Relaxed surfaces of MgNi2O4 (Pmma)

Miller indices refer to the conventional cell with roughly a = 6.0 Å, b = 2.9 Å, c = 8.2 Å. A slab's termination, or an adsorbate's site, needn't be the most stable one. Unless it was free, the lattice is the bulk crystal's, which may come from another functional.

A (210) slab (8 Mg, 16 Ni and 32 O atoms, net moment 2 μB), relaxed in r2SCAN+U:
56
Lattice="8.217 0 0 0 8.2399 0 0 0 20.851" pbc="T T F"
O 2.283 3.301 7.095
O 6.082 7.517 7.065
O 7.998 1.017 7.345
O 0.307 5.067 7.339
Mg 8.098 7.157 7.337
Ni 6.131 1.067 7.389
O 4.253 1.177 7.358
Mg 0.282 2.987 7.386
Ni 4.103 3.088 7.411
Ni 2.152 5.111 7.412
Ni 4.197 7.239 7.382
O 6.028 2.976 7.532
O 2.141 7.006 7.504
O 4.038 5.042 7.573
Ni 4.102 1.005 9.392
Mg 8.166 0.951 9.404
O 6.121 1.217 9.362
O 8.021 3.05 9.394
O 4.277 3.05 9.438
Ni 6.137 3.06 9.416
Mg 0.044 5.084 9.393
O 2.198 5.31 9.426
O 0.197 7.124 9.384
Ni 2.078 7.167 9.4
O 3.939 7.197 9.381
O 6.066 4.941 9.548
Ni 4.105 5.106 9.455
O 2.043 0.808 9.56
O 6.139 3.179 11.293
O 2.062 7.291 11.276
Ni 2.047 0.915 11.444
O 3.91 0.925 11.441
O 4.26 5.061 11.376
Ni 6.133 5.065 11.441
Ni 4.11 7.139 11.442
O 0.165 0.934 11.465
O 2.07 2.77 11.526
Mg 0.002 3.004 11.466
Ni 4.104 2.964 11.479
O 8.004 5.065 11.459
O 6.113 6.911 11.47
Mg 8.182 7.126 11.471
O 2.157 1.001 13.339
O 6.044 5.198 13.322
Ni 4.101 0.874 13.483
Mg 7.953 0.961 13.484
O 3.938 2.818 13.497
Ni 2.067 2.911 13.457
O 0.204 2.954 13.517
Ni 3.987 5.02 13.47
Mg 0.101 5.063 13.514
Ni 6.065 7.104 13.45
O 7.924 7.127 13.53
O 4.2 7.177 13.467
O 5.941 0.678 13.759
O 2.109 4.703 13.756

A (210) slab (8 Mg, 16 Ni and 32 O atoms), relaxed in r2SCAN+U:
56
Lattice="8.217 0 0 0 8.2399 0 0 0 20.851" pbc="T T F"
O 2.263 3.3 5.801
O 6.093 7.551 5.85
O 7.975 1.035 6.08
O 4.277 1.157 6.081
Mg 0.257 3.037 6.104
Ni 4.095 3.111 6.093
O 4 5.043 6.115
O 0.268 5.091 6.051
Ni 2.132 5.119 6.116
Mg 8.116 7.141 6.087
Ni 4.197 7.198 6.121
Ni 6.133 1.07 6.167
O 6.046 2.964 6.224
O 2.144 7.027 6.252
O 6.138 1.191 7.973
Mg 0.023 0.979 8.132
Ni 4.072 1.017 8.104
O 4.3 3.048 8.131
O 8.037 3.044 8.118
Ni 6.161 3.073 8.133
Mg 0.047 5.091 8.131
Ni 4.086 5.077 8.141
O 2.089 5.312 8.125
O 0.197 7.156 8.128
Ni 2.069 7.152 8.138
O 3.943 7.163 8.192
O 2.063 0.804 8.281
O 6.148 4.913 8.299
O 6.164 3.16 10.005
O 2.137 7.272 10.028
O 3.929 0.926 10.136
O 6.009 6.902 10.148
Ni 4.097 7.108 10.125
O 0.178 0.93 10.189
Ni 2.067 0.923 10.166
O 2.083 2.757 10.194
Mg 0.058 3.033 10.196
Ni 4.088 2.977 10.192
O 4.268 5.021 10.192
Ni 6.127 5.051 10.184
O 8.008 5.093 10.204
Mg 8.179 7.129 10.207
O 2.173 0.998 12.041
O 4.163 7.175 12
O 6.057 5.211 12.067
Ni 4.097 0.893 12.166
Mg 7.918 0.996 12.205
O 3.951 2.8 12.224
Ni 2.067 2.913 12.22
O 0.195 2.96 12.246
Ni 3.983 4.973 12.199
Ni 6.048 7.106 12.167
O 7.894 7.15 12.249
Mg 0.121 5.056 12.263
O 5.917 0.676 12.478
O 2.113 4.708 12.55

A (210) slab with H added as an adsorbate (1 H, 8 Mg, 16 Ni and 32 O atoms, net moment 1 μB), relaxed in r2SCAN+U with the first 14 atoms held:
57
Lattice="8.217 0 0 0 8.2399 0 0 0 20.851" pbc="T T F"
O 2.263 3.3 5.801
O 6.093 7.551 5.85
O 7.975 1.035 6.08
O 4.277 1.157 6.081
Mg 0.257 3.037 6.104
Ni 4.095 3.111 6.093
O 4 5.043 6.115
O 0.268 5.091 6.051
Ni 2.132 5.119 6.116
Mg 8.116 7.141 6.087
Ni 4.197 7.198 6.121
Ni 6.133 1.07 6.167
O 6.046 2.964 6.224
O 2.144 7.027 6.252
O 6.141 1.207 7.987
Mg 0.03 0.967 8.122
Ni 4.081 1.008 8.122
O 8.044 3.037 8.114
O 4.309 3.061 8.145
Ni 6.166 3.077 8.13
Mg 0.08 5.079 8.121
O 2.107 5.314 8.126
O 0.188 7.147 8.119
Ni 2.079 7.155 8.133
O 3.949 7.177 8.131
Ni 4.099 5.103 8.153
O 2.074 0.806 8.286
O 6.172 4.936 8.329
O 6.171 3.176 10.008
O 2.088 7.271 10.019
O 0.175 0.917 10.171
Ni 2.065 0.914 10.169
O 3.939 0.898 10.181
O 2.093 2.756 10.202
Mg 0.067 3.002 10.191
Ni 4.09 2.989 10.205
Ni 6.19 5.033 10.196
O 4.329 5.059 10.215
O 8.063 5.051 10.194
Mg 0.06 7.092 10.188
Ni 4.106 7.094 10.207
O 6.174 6.921 10.353
O 2.076 1.011 12.065
O 6.157 5.194 12.098
Mg 0.027 0.93 12.191
Ni 4.083 0.899 12.189
Ni 2.077 2.944 12.23
O 3.948 2.912 12.233
Mg 0.194 5.014 12.247
Ni 4.001 4.988 12.237
Ni 6.168 7.012 12.181
O 0.198 2.955 12.253
O 4.348 7.068 12.267
O 7.997 7.069 12.27
O 6.165 0.674 12.575
O 2.121 4.73 12.614
H 6.105 0.75 13.538

A (210) slab with H added as an adsorbate (1 H, 8 Mg, 16 Ni and 32 O atoms, net moment 1 μB), relaxed in r2SCAN+U with the first 14 atoms held:
57
Lattice="8.217 0 0 0 8.2399 0 0 0 20.851" pbc="T T F"
O 2.263 3.3 5.801
O 6.093 7.551 5.85
O 7.975 1.035 6.08
O 4.277 1.157 6.081
Mg 0.257 3.037 6.104
Ni 4.095 3.111 6.093
O 4 5.043 6.115
O 0.268 5.091 6.051
Ni 2.132 5.119 6.116
Mg 8.116 7.141 6.087
Ni 4.197 7.198 6.121
Ni 6.133 1.07 6.167
O 6.046 2.964 6.224
O 2.144 7.027 6.252
O 6.139 1.189 7.975
Mg 0.028 0.975 8.134
Ni 4.073 1.014 8.118
O 4.298 3.045 8.125
O 8.04 3.039 8.118
Ni 6.162 3.068 8.128
Mg 0.05 5.088 8.129
Ni 4.088 5.083 8.132
O 2.092 5.319 8.127
O 0.2 7.157 8.129
Ni 2.073 7.16 8.143
O 3.946 7.173 8.187
O 2.072 0.814 8.303
O 6.151 4.908 8.291
O 6.156 3.147 10.001
O 2.137 7.283 10.037
Ni 4.115 7.108 10.125
O 0.172 0.931 10.19
Ni 2.058 0.937 10.202
O 3.924 0.935 10.18
Mg 0.046 3.015 10.202
Ni 4.104 2.976 10.166
O 4.266 5.008 10.164
Ni 6.127 5.034 10.179
O 8.004 5.071 10.192
O 6.024 6.883 10.158
Mg 8.185 7.118 10.202
O 2.099 2.78 10.263
O 4.188 7.069 12.003
O 2.058 1.061 12.093
Ni 3.865 5.099 12.126
O 6.058 5.157 12.062
Ni 4.133 0.82 12.197
Mg 8.028 0.923 12.246
Ni 6.088 7.067 12.19
O 7.936 7.094 12.239
O 4.057 2.908 12.263
O 0.16 2.97 12.277
Ni 2.008 2.952 12.268
Mg 0.06 5.063 12.254
O 6.039 0.617 12.564
O 2.034 4.748 12.556
H 4.868 3.048 12.775

A (210) slab with H added as an adsorbate (1 H, 8 Mg, 16 Ni and 32 O atoms, net moment 1 μB), relaxed in r2SCAN+U with the first 14 atoms held:
57
Lattice="8.217 0 0 0 8.2399 0 0 0 20.851" pbc="T T F"
O 2.263 3.3 5.801
O 6.093 7.551 5.85
O 7.975 1.035 6.08
O 4.277 1.157 6.081
Mg 0.257 3.037 6.104
Ni 4.095 3.111 6.093
O 4 5.043 6.115
O 0.268 5.091 6.051
Ni 2.132 5.119 6.116
Mg 8.116 7.141 6.087
Ni 4.197 7.198 6.121
Ni 6.133 1.07 6.167
O 6.046 2.964 6.224
O 2.144 7.027 6.252
O 6.146 1.194 7.981
Mg 0.036 0.965 8.133
Ni 4.095 0.981 8.107
O 8.038 3.037 8.128
Ni 6.166 3.072 8.143
Mg 0.063 5.094 8.133
Ni 4.113 5.113 8.144
O 2.106 5.312 8.125
O 0.193 7.155 8.121
Ni 2.076 7.156 8.132
O 3.947 7.171 8.111
O 4.3 3.047 8.201
O 2.086 0.803 8.283
O 6.17 4.917 8.317
O 6.12 3.139 10.021
O 2.084 7.283 10.018
O 3.976 0.888 10.15
Ni 4.119 2.986 10.134
Ni 2.11 0.913 10.172
O 0.225 0.952 10.189
O 2.21 2.767 10.168
Mg 0.084 3.01 10.204
O 4.325 5.046 10.198
Ni 6.187 5.049 10.216
O 8.061 5.047 10.202
Ni 4.123 7.084 10.16
Mg 8.209 7.119 10.205
O 6.134 6.89 10.272
O 4.047 2.936 12.015
O 2.181 1.027 12.064
Ni 4.36 0.972 12.121
O 6.184 5.164 12.103
Ni 2.147 2.937 12.2
O 0.298 2.965 12.246
Ni 4.101 4.928 12.2
Mg 8.169 0.938 12.25
Mg 0.208 5.037 12.255
O 4.191 7.019 12.271
Ni 6.222 7.061 12.281
O 8.067 7.086 12.282
O 6.191 0.624 12.558
O 2.197 4.724 12.575
H 3.418 7.183 12.832

A (210) slab with H added as an adsorbate (1 H, 8 Mg, 16 Ni and 32 O atoms, net moment 1 μB), relaxed in r2SCAN+U with the first 14 atoms held:
57
Lattice="8.217 0 0 0 8.2399 0 0 0 20.851" pbc="T T F"
O 2.263 3.3 5.801
O 6.093 7.551 5.85
O 7.975 1.035 6.08
O 4.277 1.157 6.081
Mg 0.257 3.037 6.104
Ni 4.095 3.111 6.093
O 4 5.043 6.115
O 0.268 5.091 6.051
Ni 2.132 5.119 6.116
Mg 8.116 7.141 6.087
Ni 4.197 7.198 6.121
Ni 6.133 1.07 6.167
O 6.046 2.964 6.224
O 2.144 7.027 6.252
O 6.138 1.198 7.983
Mg 0.019 0.965 8.124
Ni 4.086 1.007 8.109
O 8.046 3.035 8.121
Ni 6.167 3.075 8.142
Mg 0.065 5.084 8.127
O 2.103 5.316 8.127
O 0.192 7.149 8.115
Ni 2.075 7.154 8.128
O 3.942 7.18 8.116
O 4.307 3.056 8.152
Ni 4.104 5.101 8.152
O 2.074 0.813 8.292
O 6.169 4.92 8.335
O 6.175 3.149 10.02
O 2.081 7.27 10.01
O 0.193 0.92 10.181
Ni 2.076 0.904 10.158
O 3.944 0.906 10.173
O 2.108 2.751 10.23
Mg 0.069 3.011 10.193
Ni 4.112 2.979 10.209
O 4.314 5.034 10.229
Ni 6.178 5.047 10.219
O 8.056 5.051 10.221
O 6.155 6.903 10.237
Ni 4.136 7.092 10.161
Mg 8.214 7.092 10.18
O 2.139 0.958 12.064
O 6.108 5.196 12.114
Ni 4.067 0.847 12.18
Mg 0.009 0.908 12.187
Ni 2.095 2.897 12.237
Ni 3.981 5.073 12.204
Ni 6.146 7.069 12.228
O 4.283 7.17 12.237
O 3.958 2.723 12.277
O 0.239 2.929 12.275
Mg 0.179 5.034 12.257
O 7.986 7.1 12.29
O 6.068 0.758 12.584
O 2.154 4.694 12.594
H 6.029 0.955 13.529

A (210) slab with H added as an adsorbate (1 H, 8 Mg, 16 Ni and 32 O atoms, net moment 1 μB), relaxed in r2SCAN+U with the first 14 atoms held:
57
Lattice="8.217 0 0 0 8.2399 0 0 0 20.851" pbc="T T F"
O 2.263 3.3 5.801
O 6.093 7.551 5.85
O 7.975 1.035 6.08
O 4.277 1.157 6.081
Mg 0.257 3.037 6.104
Ni 4.095 3.111 6.093
O 4 5.043 6.115
O 0.268 5.091 6.051
Ni 2.132 5.119 6.116
Mg 8.116 7.141 6.087
Ni 4.197 7.198 6.121
Ni 6.133 1.07 6.167
O 6.046 2.964 6.224
O 2.144 7.027 6.252
O 6.132 1.196 7.973
Mg 0.023 0.975 8.121
Ni 4.077 1.02 8.116
O 8.031 3.039 8.114
O 4.294 3.052 8.132
Ni 6.155 3.075 8.128
Mg 0.057 5.081 8.123
Ni 4.09 5.085 8.14
O 2.095 5.315 8.124
O 0.2 7.151 8.12
Ni 2.074 7.154 8.142
O 3.946 7.173 8.199
O 2.068 0.803 8.283
O 6.15 4.921 8.298
O 6.146 3.169 10
O 2.13 7.276 10.035
Ni 4.116 7.112 10.149
O 0.161 0.914 10.166
Ni 2.049 0.929 10.167
O 3.917 0.934 10.166
O 2.055 2.765 10.184
Mg 0.03 3.018 10.19
Ni 4.064 3 10.193
O 4.28 5.044 10.181
Ni 6.137 5.054 10.178
O 8.015 5.076 10.185
O 6.05 6.921 10.182
Mg 8.203 7.103 10.184
O 4.236 7.1 12.042
O 2.043 1.037 12.056
O 6.098 5.19 12.064
Ni 4.056 0.932 12.176
Mg 8.198 0.939 12.192
O 3.902 2.937 12.221
O 0.159 2.966 12.243
Ni 2.032 2.966 12.211
Mg 0.112 5.031 12.242
Ni 3.959 4.985 12.193
Ni 6.113 7.05 12.193
O 7.946 7.093 12.253
O 6.103 0.707 12.644
O 2.069 4.756 12.563
H 6.076 0.828 13.601

A (210) slab with H added as an adsorbate (1 H, 8 Mg, 16 Ni and 32 O atoms, net moment 1 μB), relaxed in r2SCAN+U with the first 14 atoms held:
57
Lattice="8.217 0 0 0 8.2399 0 0 0 20.851" pbc="T T F"
O 2.263 3.3 5.801
O 6.093 7.551 5.85
O 7.975 1.035 6.08
O 4.277 1.157 6.081
Mg 0.257 3.037 6.104
Ni 4.095 3.111 6.093
O 4 5.043 6.115
O 0.268 5.091 6.051
Ni 2.132 5.119 6.116
Mg 8.116 7.141 6.087
Ni 4.197 7.198 6.121
Ni 6.133 1.07 6.167
O 6.046 2.964 6.224
O 2.144 7.027 6.252
O 6.138 1.197 7.981
Mg 0.013 0.959 8.122
Ni 4.089 1.004 8.123
O 8.049 3.032 8.118
O 4.305 3.057 8.145
Ni 6.165 3.076 8.132
Mg 0.061 5.087 8.122
O 2.105 5.323 8.128
O 0.195 7.151 8.113
Ni 2.077 7.162 8.13
O 3.942 7.185 8.124
Ni 4.109 5.111 8.153
O 2.07 0.828 8.305
O 6.169 4.922 8.315
O 6.167 3.146 10.004
O 2.079 7.299 10.018
O 0.175 0.924 10.176
Ni 2.06 0.908 10.175
O 3.927 0.922 10.183
Ni 4.134 2.985 10.207
Mg 8.213 2.997 10.191
O 4.32 5.037 10.215
Ni 6.183 5.046 10.201
O 8.061 5.044 10.19
O 6.162 6.897 10.24
Ni 4.144 7.097 10.201
Mg 8.209 7.094 10.182
O 2.081 2.788 10.316
O 2.076 1.035 12.081
Ni 2.082 2.94 12.144
O 6.166 5.152 12.092
Mg 0.01 0.891 12.206
Ni 4.102 0.858 12.204
O 0.228 2.945 12.238
O 3.926 2.899 12.232
Mg 0.13 5.038 12.227
Ni 4.055 5.004 12.226
Ni 6.178 7.03 12.241
O 4.327 7.068 12.268
O 8.034 7.075 12.27
O 2.122 4.685 12.505
O 6.172 0.699 12.68
H 6.109 0.801 13.637

A (210) slab (8 Mg, 16 Ni and 32 O atoms, net moment 2 μB), relaxed in r2SCAN+U with the first 14 atoms held:
56
Lattice="8.217 0 0 0 8.2399 0 0 0 20.851" pbc="T T F"
O 2.263 3.3 5.801
O 6.093 7.551 5.85
O 7.975 1.035 6.08
O 4.277 1.157 6.081
Mg 0.257 3.037 6.104
Ni 4.095 3.111 6.093
O 4 5.043 6.115
O 0.268 5.091 6.051
Ni 2.132 5.119 6.116
Mg 8.116 7.141 6.087
Ni 4.197 7.198 6.121
Ni 6.133 1.07 6.167
O 6.046 2.964 6.224
O 2.144 7.027 6.252
O 6.141 1.193 7.981
Mg 0.013 0.962 8.131
Ni 4.089 1 8.114
O 8.055 3.035 8.121
O 4.309 3.054 8.145
Ni 6.171 3.072 8.135
Mg 0.056 5.095 8.129
O 2.103 5.32 8.126
O 0.191 7.155 8.118
Ni 2.072 7.16 8.129
O 3.937 7.18 8.116
Ni 4.109 5.105 8.152
O 2.067 0.825 8.308
O 6.17 4.915 8.317
O 6.182 3.135 10.007
O 2.074 7.292 10.014
O 0.191 0.937 10.197
Ni 2.076 0.897 10.181
O 3.937 0.91 10.163
Mg 0.023 3.009 10.193
Ni 4.156 2.963 10.199
O 4.314 5.019 10.222
Ni 6.18 5.042 10.205
O 8.059 5.054 10.211
O 6.144 6.88 10.201
Ni 4.136 7.094 10.172
Mg 8.191 7.117 10.2
O 2.109 2.775 10.326
O 2.196 0.997 12.081
O 6.125 5.184 12.096
Ni 4.156 0.853 12.21
Mg 7.993 0.943 12.22
O 3.979 2.791 12.227
O 0.271 2.94 12.244
Ni 2.12 2.895 12.157
Ni 4.076 4.989 12.218
Mg 0.133 5.069 12.248
Ni 6.118 7.095 12.207
O 4.251 7.173 12.202
O 7.981 7.129 12.271
O 5.986 0.675 12.505
O 2.169 4.649 12.501
